Relaxed structures from a DFT study of these cases:
- bulk wurtzite AlN; stress-free
- bulk CsCl-type NiAl; stress-free
- a shorted capacitor of wurtzite AlN (0001) between Ni-ended NiAl(001) electrodes; 8 cation planes thick, CsCl-type NiAl strained to fit the film, abrupt single-domain model

They can include metastable forms, forms that only their symmetry keeps from distorting, and reference structures, such as a clean host or a free molecule. Many lattices were held, and may come from another functional. Learned potentials proposed many of the starting structures, and made any amorphous part.

An electrode's bulk crystal (NiAl), relaxed in r2SCAN+rVV10 with the lattice free:
{"group": "Pm-3m", "cell": {"a": 2.857}, "sites": [["Al", "1b", 0.5, 0.5, 0.5], ["Ni", "1a", 0, 0, 0]]}

A periodic stack of film and electrode (80 Al, 56 N and 32 Ni atoms), relaxed in r2SCAN+rVV10 with its third lattice vector free:
168
Lattice="0 5.3705 0 -10.8524 2.6853 0 -2.0333 1.3876 31.0276" pbc="T T T"
Al -1.635 2.667 -0.001
Al -0.06 5.354 0.001
N -7.822 2.672 1.901
N -4.725 2.673 1.901
N -1.625 2.679 1.907
N -9.371 5.368 1.895
N -6.275 5.368 1.89
N -3.176 5.366 1.896
N -10.922 8.049 1.909
Al -1.623 0.888 2.478
Al -9.372 3.573 2.476
Al -6.274 3.571 2.473
Al -3.176 3.573 2.476
Al -10.926 6.259 2.479
Al -7.824 6.259 2.483
Al -4.723 6.258 2.481
N -1.625 0.887 4.382
N -9.374 3.575 4.38
N -6.275 3.575 4.377
N -3.175 3.574 4.38
N -10.925 6.257 4.382
N -7.824 6.258 4.383
N -4.726 6.257 4.382
Al -7.825 2.679 4.959
Al -4.725 2.679 4.96
Al -1.625 2.679 4.959
Al -9.376 5.363 4.962
Al -6.274 5.363 4.963
Al -3.174 5.363 4.961
Al -10.925 8.049 4.959
N -7.826 2.678 6.861
N -4.726 2.678 6.861
N -1.625 2.679 6.861
N -9.377 5.364 6.863
N -6.276 5.363 6.863
N -3.175 5.363 6.863
N -10.926 8.049 6.862
Al -1.624 0.889 7.44
Al -9.376 3.574 7.441
Al -6.276 3.573 7.442
Al -3.175 3.573 7.442
Al -10.928 6.259 7.442
Al -7.826 6.259 7.441
Al -4.725 6.259 7.442
N -1.625 0.89 9.341
N -9.376 3.574 9.342
N -6.276 3.574 9.343
N -3.176 3.572 9.344
N -10.927 6.258 9.344
N -7.826 6.259 9.343
N -4.726 6.26 9.343
Al -7.827 2.679 9.921
Al -4.727 2.679 9.923
Al -1.625 2.678 9.925
Al -9.375 5.364 9.923
Al -6.276 5.364 9.921
Al -3.175 5.364 9.919
Al -10.927 8.05 9.919
N -7.828 2.68 11.82
N -4.729 2.679 11.826
N -1.626 2.68 11.829
N -9.375 5.365 11.827
N -6.275 5.365 11.822
N -3.176 5.365 11.817
N -10.928 8.051 11.816
Al -1.626 0.885 12.399
Al -9.379 3.571 12.4
Al -6.282 3.576 12.403
Al -3.179 3.579 12.4
Al -10.925 6.265 12.399
Al -7.822 6.262 12.402
Al -4.723 6.257 12.401
N -1.623 0.883 14.298
N -9.383 3.57 14.3
N -6.287 3.577 14.303
N -3.181 3.584 14.301
N -10.922 6.269 14.299
N -7.814 6.264 14.302
N -4.717 6.256 14.301
Al -1.625 2.678 14.848
Al -7.836 2.682 14.892
Al -4.735 2.679 14.866
Al -9.367 5.364 14.859
Al -6.264 5.366 14.887
Al -3.169 5.371 14.898
Al -10.929 8.055 14.898
N -1.622 2.69 16.726
N -9.36 5.375 16.743
N -7.845 2.691 16.803
N -4.738 2.689 16.754
N -6.252 5.375 16.794
N -3.16 5.379 16.824
N -10.932 8.066 16.825
Al -10.918 6.237 17.346
Al -6.289 3.578 17.408
Al -3.178 3.552 17.351
Al -7.81 6.256 17.396
Al -4.705 6.299 17.444
Al -1.618 0.954 17.461
Al -9.391 3.623 17.451
Ni -2.977 5.127 19.322
Ni -11.031 7.814 19.314
Ni -5.69 5.1 19.44
Ni -8.306 7.791 19.412
Ni -5.651 2.394 19.508
Ni -2.95 2.375 19.504
Ni -11.053 5.062 19.505
Ni -8.347 5.076 19.517
Al -1.577 3.78 20.84
Al -1.576 1.027 20.9
Al -9.713 3.719 20.936
Al -4.28 3.769 20.899
Al -4.288 6.408 20.939
Al -9.721 6.46 20.892
Al -6.994 3.742 20.965
Al -7.007 6.436 20.96
Ni -11.091 5.095 22.441
Ni -5.622 2.405 22.502
Ni -2.916 2.411 22.452
Ni -8.373 5.091 22.484
Ni -5.622 5.084 22.516
Ni -2.917 5.08 22.515
Ni -11.093 7.765 22.518
Ni -8.373 7.769 22.532
Al -4.273 3.738 24.077
Al -1.58 3.731 24.074
Al -9.733 3.758 24.052
Al -6.996 3.752 24.058
Al -9.733 6.415 24.055
Al -6.993 6.422 24.057
Al -4.27 6.432 24.072
Al -1.578 6.443 24.068
Ni -5.648 2.397 25.621
Ni -8.367 5.091 25.632
Ni -5.64 5.086 25.642
Ni -2.92 5.085 25.641
Ni -11.066 7.769 25.607
Ni -8.365 7.768 25.564
Ni -2.932 2.399 25.667
Ni -11.076 5.089 25.662
Al -9.707 3.741 27.143
Al -7.014 3.74 27.137
Al -4.29 3.741 27.175
Al -12.416 6.426 27.186
Al -9.706 6.43 27.169
Al -7.019 6.425 27.158
Al -4.297 6.421 27.179
Al -12.421 9.111 27.174
Ni -11.118 5.065 28.621
Ni -8.349 5.059 28.607
Ni -5.585 5.064 28.618
Ni -5.799 2.399 28.66
Ni -3.059 2.386 28.65
Ni -2.79 5.078 28.66
Ni -10.944 7.783 28.679
Ni -8.379 7.791 28.698
N -9.854 7.647 30.41
N -6.755 7.645 30.425
N -3.641 2.271 30.491
N -11.396 4.949 30.503
N -8.307 4.944 30.501
N -5.218 4.951 30.495
N -2.116 4.958 30.481
Al -9.853 4.054 31.018
Al -6.76 4.054 31.018
Al -11.414 6.734 31.019
Al -8.304 6.726 31.018
Al -5.196 6.736 31.016
